Relaxed point defects in AsV3Ag4Hg4O16 (Cmc21)

Each is one defect in a periodic cell, named by the atoms that it adds and removes. Nearby atoms may have rearranged, and its site needn't be the most stable one. Unless it was free, the lattice is the bulk crystal's, which may come from another functional.

O in place of one Hg atom (Ag16As4Hg15O65V12, charge +1, atomic moments summing to 0.9 μB), loosely relaxed in r2SCAN:
112
Lattice="0 -10.8988 0 7.1633 -5.4494 10.1892 -7.1633 -5.4494 10.1892" pbc="T T T"
O -0.157 -5.407 1.325
O -0.081 -11.028 1.36
V -0.078 -7.063 1.745
As -0.214 -1.731 1.88
Ag 0.005 -9.678 3.26
O -0.008 -7.294 3.433
O -0.15 -12.793 3.587
Ag -0.102 -4.333 3.647
O 2.156 -10.489 3.836
O -2.116 -10.381 3.817
O 2.084 -4.954 3.934
O -2.242 -5.054 4.061
Hg -1.817 -12.266 5.078
Hg 1.788 -12.221 5.093
Hg 1.799 -6.772 5.081
Hg -1.797 -6.793 5.195
O 1.484 -8.659 6.093
O 1.423 -14.016 6.233
O -1.379 -8.617 6.207
O -1.399 -14.173 6.295
O 0.024 -10.987 6.461
Ag -3.589 -9.489 6.526
O 0.097 -5.603 6.512
O -3.432 -11.846 6.584
Ag 3.719 -9.481 6.58
O 3.667 -6.354 6.626
O 3.59 -11.851 6.671
Ag 3.543 -4.013 6.66
As 0.068 -9.323 6.804
O -3.716 -6.308 6.849
Ag -3.578 -4.061 6.942
V 0.043 -3.926 6.912
V -3.415 -12.077 8.337
V 3.577 -12.121 8.396
V 3.714 -6.699 8.355
O 0.116 -9.003 8.48
V -3.543 -6.765 8.517
Ag 0.016 -12.197 8.605
O 0.046 -14.559 8.665
O -3.553 -8.468 8.702
O 3.674 -8.375 8.713
Ag 0.149 -6.657 8.709
O 3.534 -13.798 8.782
O -3.251 -13.703 8.806
O -4.924 -11.46 8.883
O 2.171 -11.354 9.046
O 5.029 -11.416 9.024
O -2.071 -11.204 8.999
O 2.326 -5.966 9.047
O 5.165 -5.994 9.031
O -2.041 -6.115 9.059
O -4.836 -6.151 9.548
Hg -5.438 -9.636 10.029
Hg 5.333 -15.017 10.128
Hg 5.362 -9.578 10.124
Hg -1.775 -15.073 10.169
Hg 1.763 -14.978 10.203
Hg 1.807 -9.568 10.187
Hg -1.768 -9.47 10.173
O -1.326 -13.124 11.244
O -5.441 -12.743 11.236
O -6.056 -13.968 11.3
O 5.637 -13.255 11.332
O 1.382 -7.756 11.276
O 1.465 -13.128 11.443
O -1.454 -7.773 11.372
O -0.008 -16.223 11.535
O -5.975 -8.041 11.547
O 5.522 -7.9 11.504
O -3.794 -10.094 11.625
O 3.497 -15.386 11.723
O 0.023 -10.739 11.655
Ag -4.3 -6.681 11.653
Ag -3.347 -12.394 11.79
Ag 3.607 -12.288 11.803
O 3.563 -9.984 11.824
Ag 3.445 -6.824 11.822
O -3.239 -15.742 11.866
V -0.028 -7.001 11.948
As 0.03 -12.403 11.989
V -3.748 -9.636 13.307
V -3.498 -15.241 13.524
V 3.582 -15.118 13.465
V 3.536 -9.714 13.54
O -3.777 -7.905 13.513
O 0.018 -18.105 13.681
O -3.545 -13.542 13.743
O -0.094 -12.733 13.677
Ag -0.082 -9.559 13.739
Ag 0.022 -15.123 13.815
O 3.584 -13.467 13.931
O 3.55 -8.044 13.929
O -2.312 -10.322 13.957
O 2.21 -15.907 14.186
O 2.072 -10.409 14.155
O -2.174 -15.851 14.454
Hg -1.758 -12.055 15.247
Hg 1.781 -17.705 15.316
Hg 1.801 -12.212 15.264
Hg -1.712 -17.738 15.354
O -1.361 -8.79 16.185
O 1.473 -13.999 16.391
O -1.347 -13.887 16.434
O 1.458 -19.498 16.496
O -0.006 -16.333 16.73
O 0.087 -11.028 16.841
V 0.036 -14.654 17.095
As 0.019 -9.339 17.067
O -0.122 -19.87 18.715
Ag 0.052 -17.554 18.799
O 0.058 -14.31 18.831
Ag 0.242 -11.747 19.171

O in place of one Hg atom (Ag16As4Hg15O65V12, charge -1, atomic moments summing to 0.9 μB), loosely relaxed in r2SCAN:
112
Lattice="0 -10.8988 0 7.1633 -5.4494 10.1892 -7.1633 -5.4494 10.1892" pbc="T T T"
O -0.137 -5.402 1.448
O -0.277 -10.824 1.534
V -0.147 -7.042 1.8
As -0.128 -1.572 1.851
O -0.05 -12.789 3.54
O -0.091 -7.329 3.532
Ag -0.019 -9.652 3.558
Ag -0.028 -4.253 3.666
O 2.171 -10.45 3.898
O -2.219 -4.951 3.946
O 2.116 -5.049 3.935
O -2.234 -10.473 3.981
Hg -1.84 -12.292 5.095
Hg 1.833 -12.243 5.06
Hg 1.794 -6.86 5.069
Hg -1.767 -6.799 5.107
O -1.421 -14.081 6.248
O 1.427 -14.055 6.203
O -1.315 -8.684 6.222
O 1.527 -8.674 6.228
O 0.029 -5.579 6.441
O 0.105 -11.05 6.5
Ag -3.534 -9.429 6.544
O -3.506 -6.404 6.595
O 3.635 -11.902 6.706
O -3.602 -11.767 6.682
Ag 3.688 -9.555 6.667
O 3.655 -6.403 6.66
Ag 3.532 -4.06 6.668
Ag -3.619 -4.072 6.813
As 0.098 -9.388 6.853
V 0.018 -3.911 6.861
V -3.518 -6.698 8.35
V 3.659 -12.161 8.433
V -3.44 -12.029 8.399
V 3.648 -6.692 8.391
O 0.113 -9.069 8.539
O 0.043 -14.568 8.598
Ag 0.099 -12.234 8.637
O -3.344 -13.68 8.741
Ag 0.054 -6.685 8.678
O 3.597 -13.839 8.825
O -3.519 -8.391 8.768
O 3.637 -8.369 8.791
O -1.995 -11.257 8.966
O -4.892 -5.987 8.963
O -2.091 -5.938 9.001
O 2.231 -5.942 9.022
O 2.245 -11.403 9.07
O 5.099 -11.443 9.066
O 5.057 -5.97 9.078
O -4.834 -11.352 9.219
Hg 1.842 -9.547 10.146
Hg -5.326 -9.365 10.113
Hg -1.838 -15.011 10.16
Hg 1.77 -15.009 10.193
Hg 5.376 -15.004 10.229
Hg 5.407 -9.598 10.16
Hg -1.765 -9.48 10.156
O -6.362 -13.459 10.586
O 1.383 -7.709 11.249
O -1.384 -13.123 11.275
O -1.476 -7.711 11.333
O 1.422 -13.156 11.372
O -5.839 -7.634 11.388
O 5.521 -13.221 11.481
O 5.658 -7.86 11.463
O -0.013 -16.196 11.555
Ag -3.464 -12.298 11.576
O 0.032 -10.752 11.586
O -5.525 -13.123 11.688
O -3.697 -9.947 11.699
Ag 3.536 -6.873 11.74
Ag -3.66 -6.791 11.726
O -3.415 -15.405 11.84
O 3.48 -15.434 11.801
Ag 3.511 -12.258 11.84
O 3.537 -9.918 11.771
V -0.019 -6.977 11.93
As 0.006 -12.41 11.955
V -3.65 -9.726 13.435
V 3.518 -15.166 13.529
V -3.538 -15.137 13.518
V 3.526 -9.668 13.502
O -0.034 -12.711 13.648
O 0.022 -18.149 13.651
Ag -0.067 -9.596 13.71
Ag -0.016 -15.089 13.768
O -3.55 -13.449 13.894
O -3.617 -8.063 13.872
O 3.49 -8 13.939
O 3.544 -13.502 13.963
O -2.225 -10.515 13.965
O 2.108 -10.445 14.12
O 2.098 -15.898 14.196
O -2.144 -15.862 14.288
Hg -1.778 -17.723 15.248
Hg 1.739 -17.733 15.313
Hg -1.81 -12.295 15.251
Hg 1.789 -12.241 15.3
O -1.459 -8.759 16.105
O 1.368 -19.566 16.441
O 1.454 -14.074 16.439
O -1.348 -14.132 16.463
O -0.055 -11.062 16.618
O 0.117 -16.527 16.941
As -0.102 -9.395 16.943
V 0.067 -14.802 17.166
O -0.283 -19.92 18.584
Ag 0.456 -17.779 18.823
O 0.067 -14.391 18.866
Ag 0.119 -11.859 19.094

O in place of one V atom (Ag16As4Hg16O65V11, charge +1), loosely relaxed in r2SCAN:
112
Lattice="0 -10.8988 0 7.1633 -5.4494 10.1892 -7.1633 -5.4494 10.1892" pbc="T T T"
O 0.248 -6.482 0.978
O 0.378 -5.204 1.406
O 0.228 -10.782 1.537
As 0.123 -1.581 1.847
Ag 0.084 -9.244 2.898
O 0.121 -1.979 3.494
Ag 0.034 -4.721 3.662
O -2.22 -10.536 3.834
O 1.81 -10.091 3.881
O 0.017 -7.514 3.928
O 2.142 -4.847 3.904
O -2.061 -4.922 3.958
Hg -1.745 -12.191 5.071
Hg 1.797 -12.1 5.11
Hg -1.72 -7.082 5.152
Hg 1.715 -6.943 5.192
O -1.386 -13.966 6.223
O 1.455 -14.053 6.257
O -1.431 -9.041 6.395
O -0.008 -5.526 6.422
O -3.341 -6.497 6.541
Ag -3.463 -4.082 6.544
O -3.662 -11.903 6.649
Ag -3.688 -9.541 6.568
Ag 3.603 -9.482 6.649
O 1.417 -8.761 6.636
O 3.407 -6.429 6.561
Ag 3.596 -3.987 6.613
O 3.696 -11.83 6.699
O 0.172 -11.26 6.7
V 0.026 -3.864 6.867
As 0.01 -9.597 7.077
V -3.473 -6.719 8.3
V 3.527 -6.628 8.32
V -3.611 -12.169 8.366
V 3.636 -12.133 8.452
O 0.013 -14.608 8.62
Ag -0.025 -6.779 8.571
O -3.61 -13.852 8.772
O 3.435 -13.78 8.825
O -0.092 -9.251 8.778
O -3.486 -8.385 8.792
O 3.696 -8.261 8.823
O -4.944 -6.027 8.761
O 4.941 -5.72 8.814
Ag 0.093 -12.254 8.861
O -2.182 -11.484 8.97
O 2.3 -11.234 9.044
O 2.117 -6.003 9.026
O -5.018 -11.39 9.099
O -2.153 -5.904 9.074
O 5.072 -11.58 9.287
Hg -5.34 -14.967 10.029
Hg -5.264 -9.388 10.001
Hg 5.342 -9.447 10.095
Hg -1.781 -14.95 10.189
Hg 1.704 -14.963 10.207
Hg -1.825 -9.593 10.231
Hg 5.314 -15.195 10.306
Hg 1.796 -9.582 10.298
O 1.145 -12.973 11.108
O -5.637 -7.647 11.283
O 5.866 -7.557 11.255
O 1.38 -7.815 11.43
O -1.442 -7.644 11.407
O -1.645 -13.163 11.462
O 0.004 -16.208 11.623
O -3.873 -15.236 11.638
O -5.923 -12.742 11.607
Ag -3.74 -12.184 11.574
O 3.782 -10.121 11.725
Ag 3.579 -6.924 11.723
O 3.25 -15.537 11.769
O -0.266 -10.726 11.768
O -3.545 -9.831 11.773
Ag -3.502 -6.722 11.751
Ag 4.499 -12.262 11.866
O 5.674 -14.023 11.985
As -0.181 -12.413 11.992
V -0.021 -6.975 12.044
V -3.821 -14.964 13.4
V 3.521 -15.168 13.455
V 3.672 -9.726 13.456
V -3.62 -9.53 13.507
O -0.05 -12.798 13.663
O -0.08 -18.114 13.809
Ag -0.143 -15.164 13.818
O 3.555 -13.466 13.794
O -3.686 -13.311 13.779
Ag 0.064 -9.608 13.849
O 3.566 -8.058 13.803
O -2.49 -15.807 14.043
O -3.644 -7.846 13.955
O 2.252 -10.488 14.094
O -2.231 -10.26 14.243
O 2.143 -15.808 14.283
Hg 1.856 -12.299 15.188
Hg -1.839 -12.145 15.233
Hg -1.819 -17.699 15.286
Hg 1.78 -17.745 15.262
O -1.467 -13.996 16.339
O 1.478 -19.601 16.432
O 1.378 -13.993 16.458
O -0.079 -16.413 16.615
O -1.354 -19.466 16.69
O 0.004 -11.032 16.698
V -0.069 -14.742 17.025
As 0.07 -9.389 17.119
O 0.156 -20.023 18.843
Ag 0.028 -17.533 18.765
O -0.096 -14.532 18.778
Ag -0.032 -12.165 18.839

O in place of one V atom (Ag16As4Hg16O65V11, charge +3), loosely relaxed in r2SCAN:
112
Lattice="0 -10.8988 0 7.1633 -5.4494 10.1892 -7.1633 -5.4494 10.1892" pbc="T T T"
O 0.369 -6.53 1.081
O 0.24 -10.756 1.488
O 0.546 -5.284 1.513
As 0.094 -1.567 1.773
Ag 0.101 -9.241 2.895
O 0.038 -1.997 3.402
Ag 0.165 -4.725 3.704
O -2.039 -10.375 3.764
O -1.936 -5.001 3.935
O 2.261 -4.85 3.932
O 1.844 -10.108 3.957
O 0.018 -7.554 3.97
Hg -1.753 -12.043 5.031
Hg 1.707 -12.004 5.037
Hg 1.738 -7.008 5.115
Hg -1.686 -6.999 5.249
O -1.473 -13.835 6.164
O 1.425 -13.808 6.164
O 0.009 -5.33 6.271
O -3.82 -11.879 6.501
O -1.568 -8.94 6.47
O 3.342 -6.482 6.483
Ag -3.545 -3.989 6.501
Ag -3.811 -9.458 6.558
O -3.354 -6.386 6.586
Ag 3.458 -4.009 6.555
Ag 3.313 -9.571 6.664
O 0.068 -11.156 6.751
O 1.242 -8.598 6.809
V -0.018 -3.68 6.767
O 3.949 -11.735 7.022
As -0.14 -9.523 7.172
V -3.729 -12.152 8.269
V -3.494 -6.659 8.335
V 3.437 -6.704 8.252
Ag -0.059 -6.65 8.415
O -0.029 -14.509 8.502
V 3.651 -12.196 8.648
O -3.556 -8.332 8.748
O 4.873 -5.861 8.705
O 3.415 -13.87 8.8
O -3.722 -13.811 8.753
O -2.299 -11.463 8.799
O 3.568 -8.337 8.799
O -4.963 -5.968 8.808
Ag 0.013 -12.213 8.893
O -0.232 -9.236 8.89
O -5.099 -11.34 9.022
O 2.071 -5.979 8.97
O -2.134 -5.907 9.149
O 2.25 -11.344 9.174
O 5.061 -11.776 9.738
Hg -5.358 -14.929 10.03
Hg -5.299 -9.389 9.972
Hg 5.298 -15.281 10.133
Hg 5.217 -9.412 10.093
Hg -1.779 -14.972 10.203
Hg 1.668 -15.004 10.156
Hg -1.856 -9.594 10.288
Hg 1.751 -9.631 10.323
O 5.846 -7.46 11.106
O -5.656 -7.657 11.236
O -1.533 -13.152 11.333
O 1.293 -13.135 11.27
O 1.436 -7.84 11.403
O -5.8 -12.834 11.625
Ag -3.622 -12.189 11.625
O -1.369 -7.635 11.633
O 0.118 -16.216 11.652
O 3.39 -15.587 11.704
O -3.843 -15.303 11.692
Ag 4.594 -12.348 11.736
O -3.491 -9.824 11.716
Ag -3.492 -6.773 11.742
O 5.653 -14.059 11.815
O -0.114 -10.796 11.76
O 3.807 -10.391 11.764
Ag 3.545 -6.923 11.848
As -0.08 -12.482 12.008
V 0.095 -6.968 12.109
V 3.752 -14.967 13.293
V -3.738 -15.043 13.431
O 3.853 -13.166 13.47
V 3.747 -9.866 13.496
V -3.513 -9.536 13.483
O -0.084 -12.838 13.691
O 3.664 -8.187 13.681
Ag -0.022 -15.176 13.837
O -3.567 -13.391 13.776
Ag 0.141 -9.625 13.843
O 0.181 -18.067 13.905
O -3.525 -7.869 13.964
O -2.409 -15.903 14.061
O 2.336 -10.55 14.231
O -2.13 -10.3 14.151
O 2.429 -15.385 14.251
Hg -1.808 -17.756 15.32
Hg 1.775 -17.651 15.275
Hg 1.759 -12.268 15.323
Hg -1.849 -12.189 15.257
O -1.621 -14.097 16.395
O 1.361 -8.804 16.427
O 1.222 -13.988 16.461
O -1.464 -19.571 16.625
O -0.148 -16.466 16.624
O -0.113 -11.122 16.773
V -0.205 -14.794 17.045
As -0.032 -9.453 17.127
Ag -0.072 -17.55 18.787
O -0.224 -14.621 18.808
O 0.026 -20.024 18.851
Ag -0.015 -12.242 18.878

O in place of one V atom (Ag16As4Hg16O65V11, charge -1, atomic moments summing to 1.8 μB), loosely relaxed in r2SCAN:
112
Lattice="0 -10.8988 0 7.1633 -5.4494 10.1892 -7.1633 -5.4494 10.1892" pbc="T T T"
O 0.133 -5.14 1.318
O 0.142 -10.572 1.488
V 0.108 -6.833 1.768
As 0.227 -1.333 1.848
O -0.022 -7.088 3.504
O 0.278 -12.51 3.576
Ag 0.148 -9.429 3.625
Ag 0.086 -4.063 3.594
O 2.395 -10.1 3.714
O -1.968 -10.424 3.844
O -2.036 -4.851 3.88
O 2.142 -5.037 4.055
Hg -1.767 -6.829 5.048
Hg -1.8 -12.231 5.06
Hg 1.811 -12.149 5.13
Hg 1.61 -6.779 5.344
O -1.476 -14.061 6.242
O 1.333 -8.839 6.176
O -1.479 -8.75 6.282
O 1.317 -14.155 6.422
O -3.598 -6.565 6.416
Ag -3.742 -9.48 6.47
O -0.13 -5.638 6.482
O 3.413 -11.915 6.575
O -3.671 -11.821 6.569
O -0.066 -11.161 6.577
O 3.52 -6.348 6.737
Ag -3.611 -4.167 6.652
Ag 3.523 -4 6.66
As -0.085 -9.485 6.91
Ag 3.533 -9.519 6.883
V -0.121 -3.966 6.95
V -3.672 -6.927 8.172
V 3.433 -12.163 8.347
V -3.692 -12.068 8.325
V 3.56 -6.594 8.469
O -0.018 -9.156 8.582
O -0.204 -14.679 8.723
O -3.607 -13.741 8.659
O -3.857 -8.584 8.694
O -5.008 -6.032 8.726
Ag -0.19 -12.271 8.759
Ag 0.014 -6.772 8.847
O -2.223 -6.343 8.816
O 3.436 -13.805 8.856
O -5.145 -11.428 8.944
O 4.836 -11.397 8.923
O 3.609 -8.271 8.864
O 2.031 -11.388 8.999
O -2.311 -11.255 9.009
O 2.121 -5.875 9.065
O 4.978 -5.837 9.119
Hg -1.841 -15.202 10.067
Hg -5.239 -15.057 10.105
Hg 5.395 -14.916 10.235
Hg 1.782 -9.616 10.2
Hg -5.372 -9.474 10.226
Hg -1.884 -9.538 10.223
Hg 5.435 -9.448 10.189
Hg 1.714 -14.97 10.31
O -1.253 -13.013 11.17
O 5.897 -13.036 11.193
O 1.466 -7.748 11.202
O -3.478 -15.448 11.357
O 1.55 -13.067 11.417
O -5.643 -13.031 11.43
O -1.322 -7.874 11.411
O -5.482 -7.414 11.394
O 5.995 -7.591 11.527
O 0.132 -16.293 11.551
Ag 3.725 -12.234 11.64
O 3.784 -9.851 11.647
O 3.606 -15.449 11.743
Ag 3.626 -6.882 11.715
Ag -3.43 -12.845 11.825
O 0.141 -10.694 11.787
O -3.674 -10.18 11.813
As 0.09 -12.375 11.977
V 0.084 -7.051 12.01
Ag -3.565 -17.344 12.352
V 3.711 -9.622 13.413
O -1.819 -16.825 13.477
V 3.748 -15.087 13.46
Ag -0.893 -14.924 13.54
V -3.646 -9.785 13.491
O -0.045 -12.851 13.643
O 3.824 -13.381 13.748
O 0.441 -7.419 13.687
O -3.74 -8.089 13.781
Ag 0.055 -9.668 13.94
O 3.637 -7.969 13.877
O 2.327 -10.472 14.001
O -3.913 -13.448 14.095
O -2.172 -10.402 14.219
O 2.401 -15.669 14.293
O -3.791 -14.771 14.449
Hg 1.835 -12.342 15.051
Hg -1.66 -17.944 15.196
Hg 1.799 -17.629 15.292
Hg -1.843 -12.201 15.354
O -1.565 -14.123 16.312
O 1.373 -19.633 16.397
O 1.241 -13.942 16.443
O -0.009 -16.42 16.67
O -0.182 -10.987 16.746
O -1.433 -19.36 16.781
V -0.12 -14.77 17.056
As 0.001 -9.358 17.166
O -0.157 -14.506 18.82
O 0.137 -20.017 18.871
Ag -0.144 -17.539 18.911
Ag -0.039 -12.156 18.899

O in place of one V atom (Ag16As4Hg16O65V11, charge -3), loosely relaxed in r2SCAN:
112
Lattice="0 -10.8988 0 7.1633 -5.4494 10.1892 -7.1633 -5.4494 10.1892" pbc="T T T"
O 0.195 -6.775 0.706
O 0.434 -5.453 1.119
O 0.143 -10.814 1.523
As 0.056 -1.572 1.862
Ag -0.095 -9.04 3.011
Ag -0.03 -4.659 3.361
O -0.032 -1.99 3.527
O -2.188 -10.492 3.712
O 2.203 -4.77 3.828
O 2.303 -10.51 4.043
O -0.031 -7.053 4.037
O -2.2 -4.784 3.988
Hg -1.704 -12.213 5.034
Hg 1.819 -12.309 5.114
Hg 1.696 -6.843 5.223
Hg -1.727 -6.914 5.285
O -1.333 -14.093 6.34
O 1.499 -14.094 6.302
O -1.529 -9.006 6.448
O -3.434 -12.058 6.547
Ag -3.754 -9.59 6.464
O 3.402 -6.482 6.544
Ag -3.48 -4.082 6.515
Ag 3.518 -9.481 6.588
O 1.321 -8.816 6.565
O -3.43 -6.475 6.628
Ag 3.666 -4.037 6.615
O 3.78 -11.828 6.652
O 0.027 -11.282 6.669
O 0.034 -5.558 6.766
As -0.079 -9.62 7.049
V 0.066 -3.886 7.019
V -3.48 -12.297 8.289
V 3.563 -6.687 8.306
V 3.656 -12.08 8.384
V -3.55 -6.709 8.391
O 0.057 -14.518 8.785
O -3.438 -13.968 8.803
O 3.464 -13.734 8.751
O -4.926 -11.571 8.834
O -0.114 -9.284 8.768
O -3.682 -8.384 8.838
O 3.699 -8.308 8.841
Ag 0.02 -6.833 8.778
O 5.004 -5.795 8.78
Ag 0.111 -12.192 8.883
O -2.144 -11.476 8.942
O 2.289 -11.188 8.913
O 2.189 -6.008 9.002
O -4.93 -5.864 8.962
O -2.154 -6.038 9.092
O 5.081 -11.459 9.165
Hg -5.281 -9.61 10.024
Hg -5.392 -14.849 10.127
Hg 1.739 -14.879 10.238
Hg -1.854 -9.587 10.198
Hg 5.47 -9.545 10.197
Hg 5.115 -15.248 10.314
Hg -1.808 -14.91 10.272
Hg 1.788 -9.561 10.266
O 1.173 -12.805 11.114
O 1.305 -7.681 11.272
O 5.798 -7.651 11.295
O -5.733 -7.8 11.426
O -1.49 -7.644 11.443
O -0.154 -16.133 11.531
O -5.907 -13.117 11.456
O -1.636 -12.947 11.502
Ag 3.607 -6.885 11.627
O -3.655 -15.351 11.735
O 3.634 -9.985 11.718
O -3.485 -9.834 11.715
Ag -3.643 -6.808 11.713
Ag -3.883 -12.18 11.812
Ag 4.195 -12.111 11.785
O -0.172 -10.557 11.776
O 2.834 -15.69 11.897
O 4.926 -14.09 11.97
As -0.157 -12.251 12.001
V -0.071 -6.901 11.983
V 3.608 -15.054 13.389
V -3.558 -15.114 13.487
V -3.519 -9.566 13.465
V 3.579 -9.589 13.464
O 0.014 -18.036 13.735
Ag 0.238 -15.076 13.739
O 0.03 -12.682 13.658
O 3.536 -7.905 13.791
O -3.664 -13.458 13.923
Ag -0.026 -9.49 13.894
O -3.427 -7.907 13.95
O -2.042 -15.725 14.016
O 3.536 -13.439 14.035
O 2.155 -10.31 14.138
O -2.177 -10.434 14.162
O 2.318 -15.746 14.465
Hg -1.844 -12.277 15.192
Hg 1.876 -12.218 15.183
Hg 1.837 -17.699 15.263
Hg -1.73 -17.613 15.254
O -1.323 -19.578 16.401
O -1.51 -13.991 16.448
O 1.493 -19.502 16.516
O 1.339 -13.946 16.472
O -0.051 -16.391 16.636
O 0.129 -11.052 16.624
V -0.064 -14.72 17.066
As 0.075 -9.409 17.052
Ag 0.009 -17.674 18.606
O -0.008 -20.104 18.753
O -0.031 -14.473 18.798
Ag 0.051 -12.116 18.901

O in place of one V atom (Ag16As4Hg16O65V11, charge -5), relaxed in r2SCAN:
112
Lattice="0 -10.8988 0 7.1633 -5.4494 10.1892 -7.1633 -5.4494 10.1892" pbc="T T T"
O 0.427 -4.302 1.008
O 0.531 -5.583 1.658
O -0.582 -10.718 1.919
As -0.162 -1.443 1.897
Ag -0.107 -8.859 2.933
O 0.007 -2.1 3.494
O 2.123 -10.573 3.718
Ag 0.132 -4.52 3.675
O -2.191 -4.741 3.89
O 0.03 -6.986 4.002
O -2.575 -10.518 4.203
O 2.433 -4.822 4.254
Hg -1.836 -12.367 5.022
Hg 1.717 -12.195 5.068
Hg -1.708 -6.859 5.148
Hg 1.755 -7.025 5.216
O -1.483 -14.125 6.299
O 1.328 -13.987 6.323
Ag 3.749 -9.55 6.428
Ag -3.536 -9.619 6.497
O 1.474 -9.016 6.497
O -1.375 -8.784 6.531
O -3.377 -6.446 6.462
Ag -3.689 -4.019 6.523
O -3.775 -11.996 6.613
O 3.523 -11.914 6.605
O -0.136 -11.266 6.639
O 3.433 -6.556 6.61
Ag 3.47 -4.122 6.558
O 0.061 -5.546 6.688
V -0.038 -3.889 6.99
As -0.004 -9.613 7.057
V -3.461 -6.696 8.21
V 3.419 -12.208 8.332
V -3.753 -12.229 8.362
V 3.539 -6.753 8.363
O 3.329 -13.9 8.693
O -3.593 -8.38 8.693
Ag 0.048 -6.874 8.741
O -4.843 -5.83 8.741
O -0.052 -14.578 8.76
O -3.45 -13.876 8.763
Ag -0.259 -12.241 8.767
O 0.003 -9.299 8.773
O 3.654 -8.402 8.835
O 1.982 -11.453 8.87
O -2.475 -11.228 8.932
O -2.079 -6.042 8.905
O 4.956 -5.904 8.881
O -5.225 -11.695 9.03
O 4.771 -11.488 9.089
O 2.162 -6.034 9.057
Hg -5.167 -9.217 9.86
Ag -6.977 -12.543 9.971
Hg 5.299 -15.072 10.064
Hg 1.923 -9.605 10.125
Hg -1.779 -14.913 10.231
Hg 1.788 -14.89 10.236
Hg 5.498 -9.665 10.154
Hg -5.226 -15.224 10.28
Hg -1.727 -9.797 10.411
O -1.08 -12.811 10.996
O -5.916 -7.054 11.141
O 5.832 -13.465 11.195
O -1.385 -7.755 11.287
O 5.677 -7.688 11.344
O 0.069 -16.203 11.443
O 1.719 -12.929 11.443
O 1.419 -7.727 11.361
Ag -3.647 -7.031 11.649
Ag 4.168 -12.18 11.748
O 0.227 -10.57 11.724
O 3.582 -9.894 11.697
Ag 3.568 -6.865 11.692
O -2.977 -15.736 11.811
O 3.395 -15.481 11.811
O -3.598 -10.008 11.838
As 0.231 -12.274 11.928
Ag -4.441 -12.074 11.854
V 0.009 -6.958 11.932
O -5.015 -14.14 12.009
V -3.683 -15.123 13.354
V 3.538 -9.608 13.442
V 3.377 -15.112 13.517
O -0.02 -12.725 13.562
V -3.459 -9.607 13.553
O -0.024 -18.024 13.685
Ag -0.389 -15.085 13.661
O 3.588 -13.438 13.852
Ag 0.17 -9.45 13.863
O -3.459 -7.917 13.862
O 3.374 -7.944 13.913
O -3.569 -13.523 14.048
O 1.833 -15.625 14.086
O 2.211 -10.527 14.085
O -1.958 -10.285 14.116
O -2.386 -15.87 14.346
Hg -1.863 -12.182 15.124
Hg 1.806 -12.336 15.167
Hg 1.694 -17.569 15.266
Hg -1.778 -17.739 15.352
O 1.306 -8.731 16.243
O -1.362 -13.971 16.255
O 1.518 -14.018 16.469
O -1.472 -19.57 16.6
O -0.017 -16.411 16.555
O -0.07 -11.111 16.564
V 0.008 -14.745 16.956
As -0.016 -9.47 17.037
O -0.11 -14.464 18.648
O 0.179 -20.281 18.716
Ag 0.053 -12.13 18.926
